Relaxed structures: I4/m Nb5Te4(110) on P-1 CaGe2O5(10-1)

3 cells of Nb5Te4(110) on 2 of CaGe2O5(10-1), with [1-1-1] along [111]; the film is strained by +1.2% and −4.4% in the plane and +1.5% along its normal. The learned potential PET-MAD placed the film on the substrate, for up to three pairs of terminations. DFT then relaxed up to 6 Å on each side of the interface, with the rest of the substrate held and the rest of the film rigid, and the same atoms of each slab alone.

The interface (16 Ca, 32 Ge, 30 Nb, 80 O and 24 Te atoms), relaxed in r2SCAN+rVV10:
182
Lattice="2.1756 7.0681 0 -11.0514 0 0 0 0 46.08" pbc="T T F"
O -4.756 5.581 6.799
O 0.77 5.581 6.799
O -7.644 5.849 6.917
O -2.118 5.849 6.917
O -8.141 1.127 6.962
O -2.615 1.127 6.962
Ge -6.106 6.488 7.442
Ge -0.58 6.488 7.442
O -5.486 3.049 7.649
O 0.04 3.049 7.649
Ge -6.961 2.234 7.77
Ge -1.435 2.234 7.77
Ge -8.945 5.036 7.796
Ge -3.419 5.036 7.796
O -8.248 3.445 8.327
O -2.722 3.445 8.327
O -6.331 1.014 8.924
O -0.805 1.014 8.924
O -6.326 6.501 9.211
O -0.8 6.501 9.211
O -3.844 5.49 9.445
O 1.682 5.49 9.445
Ca -9.797 1.926 9.462
Ca -4.272 1.926 9.462
Ge -4.787 6.972 10.218
Ge 0.738 6.972 10.218
Ca -7.537 5.141 10.738
Ca -2.011 5.141 10.738
O -7.961 1.228 10.988
O -2.435 1.228 10.988
O -10.793 0.244 11.058
O -5.267 0.244 11.058
O -9.054 3.438 11.46
O -3.528 3.438 11.46
O -6.37 3.247 11.593
O -0.844 3.247 11.593
O -5.361 5.8 11.66
O 0.165 5.8 11.66
Ge -4.971 4.145 12.142
Ge 0.554 4.145 12.142
Ge -7.815 2.271 12.463
Ge -2.289 2.271 12.463
Ge -10.658 0.397 12.783
Ge -5.132 0.397 12.783
O -9.251 1.302 13.301
O -3.726 1.302 13.301
O -8.108 5.821 13.315
O -2.583 5.821 13.315
O -6.57 1.145 13.442
O -1.044 1.145 13.442
O -4.835 4.282 13.886
O 0.691 4.282 13.886
O -7.764 3.316 13.956
O -2.238 3.316 13.956
Ca -5.891 6.531 14.272
Ca -0.365 6.531 14.272
Ge -8.697 4.644 14.775
Ge -3.171 4.644 14.775
Ca -5.977 2.757 15.278
Ca -0.452 2.757 15.278
O -4.105 5.973 15.594
O 1.421 5.973 15.594
O -7.034 5.007 15.664
O -1.508 5.007 15.664
O -7.474 1.075 16.108
O -1.948 1.075 16.108
O -10.318 0.918 16.249
O -4.792 0.918 16.249
O -9.286 3.467 16.235
O -3.76 3.467 16.235
Ge -8.911 1.823 16.767
Ge -3.386 1.823 16.767
Ge -4.053 7.017 17.088
Ge 1.472 7.017 17.088
Ge -6.897 5.143 17.408
Ge -1.371 5.143 17.408
O -6.523 3.499 17.94
O -0.997 3.499 17.94
O -5.49 6.048 17.926
O 0.035 6.048 17.926
O -8.334 5.891 18.067
O -2.809 5.891 18.067
O -8.775 1.96 18.511
O -3.249 1.96 18.511
O -6.178 0.993 18.581
O -0.652 0.993 18.581
Ca -4.305 4.209 18.897
Ca 1.22 4.209 18.897
Ge -7.123 2.32 19.4
Ge -1.595 2.304 19.402
Ca -9.931 0.429 19.901
Ca -4.416 0.432 19.905
O -2.537 3.612 20.234
O 0.072 2.69 20.315
O -5.477 2.755 20.272
O -8.053 3.632 20.252
O -9.248 5.779 20.741
O -3.76 5.772 20.74
O -7.706 1.113 20.814
O -2.179 1.104 20.799
O -1.075 5.629 20.84
O -6.623 5.681 20.958
Ge 0.342 6.531 21.342
Ge -5.177 6.562 21.39
Ge -2.481 4.645 21.719
Ge -8.022 4.666 21.764
Ge -5.309 2.883 22.003
Ge 0.223 2.865 22.05
O -4.914 1.183 22.344
O -10.479 1.221 22.605
O -9.385 3.663 22.603
O -3.869 3.66 22.578
O -6.722 3.567 22.787
O -1.217 3.555 22.764
O -4.995 6.718 23.131
O 0.495 6.675 23.05
O -2.459 5.714 23.191
O -8.013 5.681 23.334
Ca -2.637 1.769 23.636
Ge -5.401 0.159 23.773
Ca -8.196 1.905 23.834
Ge -10.906 0.123 24.017
Ca -6.181 5.403 24.627
Ca -0.679 5.509 24.581
O -3.986 0.381 24.893
O -6.293 1.193 24.894
O -9.405 0.385 25.015
O -1.137 0.714 25.071
Te -3.28 3.424 26.24
Te 0.365 3.277 26.451
Nb -4.982 1.223 26.693
Te -7.061 3.146 26.783
Nb -9.128 1.136 27.217
Nb -1.483 1.265 27.165
Te -4.868 6.282 27.497
Te -8.689 6.083 27.682
Te -1.242 6.219 27.684
Nb -4.889 3.656 28.635
Nb -1.6 3.554 28.665
Nb -9.03 3.5 28.768
Nb -6.972 1.511 29.252
Nb -3.389 1.486 29.359
Nb 0.189 1.458 29.397
Nb -3.155 6.401 29.748
Nb -6.727 6.531 29.731
Nb 0.552 6.415 29.816
Te -6.99 3.92 30.777
Te 0.297 3.903 30.939
Te -3.341 3.925 30.966
Nb -8.915 1.949 31.623
Nb -5.231 1.949 31.623
Nb -1.548 1.949 31.623
Te -8.626 6.898 31.876
Te -4.942 6.898 31.876
Te -1.259 6.898 31.876
Te -8.887 3.12 34.142
Te -5.204 3.12 34.142
Te -1.52 3.12 34.142
Nb -7.09 1.002 34.396
Nb -3.406 1.002 34.396
Nb 0.278 1.002 34.396
Te -6.792 6.064 34.989
Te -3.109 6.064 34.989
Te 0.575 6.064 34.989
Nb -7.044 3.604 36.247
Nb -3.36 3.604 36.247
Nb 0.324 3.604 36.247
Nb -8.926 1.412 36.611
Nb -5.242 1.412 36.611
Nb -1.558 1.412 36.611
Nb -8.638 6.301 37.174
Nb -4.954 6.301 37.174
Nb -1.271 6.301 37.174
Te -8.885 3.828 38.467
Te -5.201 3.828 38.467
Te -1.517 3.828 38.467
Nb -7.077 1.744 38.618
Nb -3.393 1.744 38.618
Nb 0.291 1.744 38.618
Te -6.779 6.823 39.371
Te -3.095 6.823 39.371
Te 0.589 6.823 39.371

The strained slab of I4/m Nb5Te4(110) alone (30 Nb and 24 Te atoms), relaxed in r2SCAN+rVV10:
54
Lattice="2.1756 7.0681 0 -11.0514 0 0 0 0 26.88" pbc="T T F"
Te 0.307 3.212 6.842
Te -3.312 3.276 6.848
Te -7.048 3.066 7.14
Nb -5 1.293 7.847
Nb -1.545 1.295 7.821
Nb -9.107 1.231 7.874
Te -4.907 6.269 8.075
Te -8.658 6.126 8.192
Te -1.203 6.167 8.176
Nb -9.027 3.516 9.24
Nb -1.509 3.534 9.197
Nb -5.016 3.598 9.22
Nb -7.014 1.521 9.863
Nb 0.218 1.438 9.992
Nb -3.323 1.45 9.998
Nb -3.118 6.443 10.332
Nb -6.734 6.483 10.327
Nb 0.584 6.368 10.382
Te -7.01 3.909 11.386
Te -3.32 3.916 11.489
Te 0.333 3.879 11.501
Nb -8.895 1.948 12.211
Nb -5.211 1.948 12.211
Nb -1.528 1.948 12.211
Te -8.606 6.897 12.463
Te -4.923 6.897 12.463
Te -1.239 6.897 12.463
Te -8.867 3.119 14.729
Te -5.184 3.119 14.729
Te -1.5 3.119 14.729
Nb -7.07 1.001 14.984
Nb -3.386 1.001 14.984
Nb 0.297 1.001 14.984
Te -6.772 6.063 15.576
Te -3.089 6.063 15.576
Te 0.595 6.063 15.576
Nb -7.024 3.603 16.834
Nb -3.34 3.603 16.834
Nb 0.344 3.603 16.834
Nb -8.906 1.411 17.198
Nb -5.222 1.411 17.198
Nb -1.538 1.411 17.198
Nb -8.618 6.3 17.761
Nb -4.934 6.3 17.761
Nb -1.251 6.3 17.761
Te -8.865 3.828 19.054
Te -5.181 3.828 19.054
Te -1.497 3.828 19.054
Nb -7.057 1.743 19.205
Nb -3.373 1.743 19.205
Nb 0.311 1.743 19.205
Te -6.759 6.822 19.958
Te -3.075 6.822 19.958
Te 0.609 6.822 19.958

The interface (16 Ca, 32 Ge, 30 Nb, 80 O and 24 Te atoms), relaxed in r2SCAN+rVV10:
182
Lattice="2.1756 7.0681 0 -11.0514 0 0 0 0 46.08" pbc="T T F"
O -10.273 1.974 6.779
O -4.748 1.974 6.779
O -7.835 0.738 6.982
O -2.309 0.738 6.982
Ca -5.684 3.921 7.3
Ca -0.159 3.921 7.3
Ge -8.792 1.95 7.76
Ge -3.266 1.95 7.76
Ca -5.926 0.457 7.998
Ca -0.4 0.457 7.998
O -9.317 3.626 8.378
O -3.791 3.626 8.378
O -6.898 2.581 8.55
O -1.372 2.581 8.55
O -5.133 5.723 8.916
O 0.393 5.723 8.916
O -7.959 5.636 9.019
O -2.434 5.636 9.019
O -9.219 1.094 9.356
O -3.694 1.094 9.356
Ge -6.561 6.472 9.638
Ge -1.036 6.472 9.638
Ge -9.347 4.631 9.919
Ge -3.821 4.631 9.919
Ge -6.7 2.732 10.274
Ge -1.174 2.732 10.274
O -5.247 3.61 10.727
O 0.278 3.61 10.727
O -6.378 1.099 10.837
O -0.852 1.099 10.837
O -8.111 3.534 10.925
O -2.585 3.534 10.925
O -3.797 5.671 11.408
O 1.728 5.671 11.408
O -6.394 6.535 11.377
O -0.869 6.535 11.377
Ca -9.641 1.787 11.747
Ca -4.116 1.787 11.747
Ge -4.757 6.966 12.259
Ge 0.769 6.966 12.259
Ca -7.563 5.08 12.762
Ca -2.037 5.08 12.762
O -10.795 0.261 13.148
O -5.269 0.261 13.148
O -7.866 1.227 13.078
O -2.34 1.227 13.078
O -9.059 3.397 13.592
O -3.534 3.397 13.592
O -6.378 3.24 13.733
O -0.852 3.24 13.733
O -5.345 5.789 13.719
O 0.18 5.789 13.719
Ge -4.971 4.145 14.251
Ge 0.554 4.145 14.251
Ge -7.815 2.271 14.572
Ge -2.289 2.271 14.572
Ge -10.658 0.397 14.892
Ge -5.132 0.397 14.892
O -9.251 1.302 15.41
O -3.726 1.302 15.41
O -8.108 5.821 15.424
O -2.583 5.821 15.424
O -6.57 1.145 15.552
O -1.044 1.145 15.552
O -4.835 4.282 15.995
O 0.691 4.282 15.995
O -7.764 3.316 16.065
O -2.238 3.316 16.065
Ca -5.891 6.531 16.381
Ca -0.365 6.531 16.381
Ge -8.697 4.644 16.884
Ge -3.171 4.644 16.884
Ca -5.977 2.757 17.387
Ca -0.452 2.757 17.387
O -4.105 5.973 17.703
O 1.421 5.973 17.703
O -7.034 5.007 17.773
O -1.508 5.007 17.773
O -7.474 1.075 18.217
O -1.948 1.075 18.217
O -9.286 3.467 18.344
O -3.76 3.467 18.344
O -10.318 0.918 18.358
O -4.792 0.918 18.358
Ge -8.911 1.823 18.876
Ge -3.386 1.823 18.876
Ge -4.053 7.017 19.197
Ge 1.472 7.017 19.197
Ge -6.913 5.142 19.516
Ge -1.374 5.128 19.515
O -6.514 3.498 20.021
O -0.977 3.489 20.038
O 0.027 6.043 20.039
O -5.508 6.053 20.038
O -8.351 5.875 20.197
O -2.809 5.883 20.183
O -8.787 1.985 20.613
O -3.259 1.951 20.612
O -6.139 1.024 20.661
O -0.61 1.007 20.67
Ca -4.314 4.216 20.943
Ca 1.167 4.184 20.966
Ge -1.605 2.239 21.528
Ge -7.117 2.309 21.488
Ca -9.908 0.434 22.048
Ca -4.396 0.411 22.025
O -2.466 3.717 22.194
O -8.01 3.793 22.198
O -5.462 2.781 22.411
O 0.076 2.643 22.485
O -7.718 1.156 22.834
O -2.254 1.108 22.863
O -3.786 5.882 22.995
O 1.764 6.035 23.227
O -6.679 5.926 23.433
O -1.205 5.859 23.408
Ge -2.498 4.596 23.711
Ge -8.061 4.692 23.713
Ge -5.118 6.807 23.87
Ge -5.391 3.105 24.127
Ge 0.244 6.852 24.062
Ge 0.181 2.971 24.209
O -9.458 3.885 24.657
O -3.936 3.899 24.677
O -5.33 1.456 24.82
O -1.345 3.582 24.797
O -6.896 3.713 24.791
O -10.466 1.41 25.03
Nb -6.395 0.763 26.261
Nb -9.867 0.841 26.771
Te -5.959 5.728 26.84
Te 1.677 5.704 26.819
Te -2.357 5.806 26.771
Nb -2.393 0.58 27.212
Te -7.924 2.645 27.567
Te -4.321 2.604 27.583
Te -0.594 2.791 27.733
Nb -0.327 5.458 28.786
Nb -4.175 5.067 28.895
Nb -7.62 5.079 28.955
Nb -8.001 0.238 29.328
Nb -4.55 0.253 29.291
Nb -0.449 0.277 29.308
Nb -2.512 2.238 29.758
Nb -9.697 2.41 29.805
Nb -6.13 2.45 29.786
Te -2.202 4.867 30.904
Te 1.47 4.913 30.965
Te -5.872 4.859 31.12
Nb -7.688 6.875 31.639
Nb -4.005 6.875 31.639
Nb -0.321 6.875 31.639
Te -7.977 1.926 31.892
Te -4.294 1.926 31.892
Te -0.61 1.926 31.892
Te -7.716 5.704 34.158
Te -4.033 5.704 34.158
Te -0.349 5.704 34.158
Nb -8.005 0.754 34.412
Nb -4.322 0.754 34.412
Nb -0.638 0.754 34.412
Te -9.811 2.76 35.005
Te -6.128 2.76 35.005
Te -2.444 2.76 35.005
Nb -5.876 5.22 36.263
Nb -2.192 5.22 36.263
Nb 1.492 5.22 36.263
Nb -9.853 0.344 36.626
Nb -6.169 0.344 36.626
Nb -2.486 0.344 36.626
Nb -7.966 2.523 37.19
Nb -4.282 2.523 37.19
Nb -0.598 2.523 37.19
Te -7.719 4.996 38.483
Te -4.035 4.996 38.483
Te -0.351 4.996 38.483
Nb -8.019 0.012 38.634
Nb -4.335 0.012 38.634
Nb -0.651 0.012 38.634
Te -9.825 2.001 39.387
Te -6.141 2.001 39.387
Te -2.457 2.001 39.387
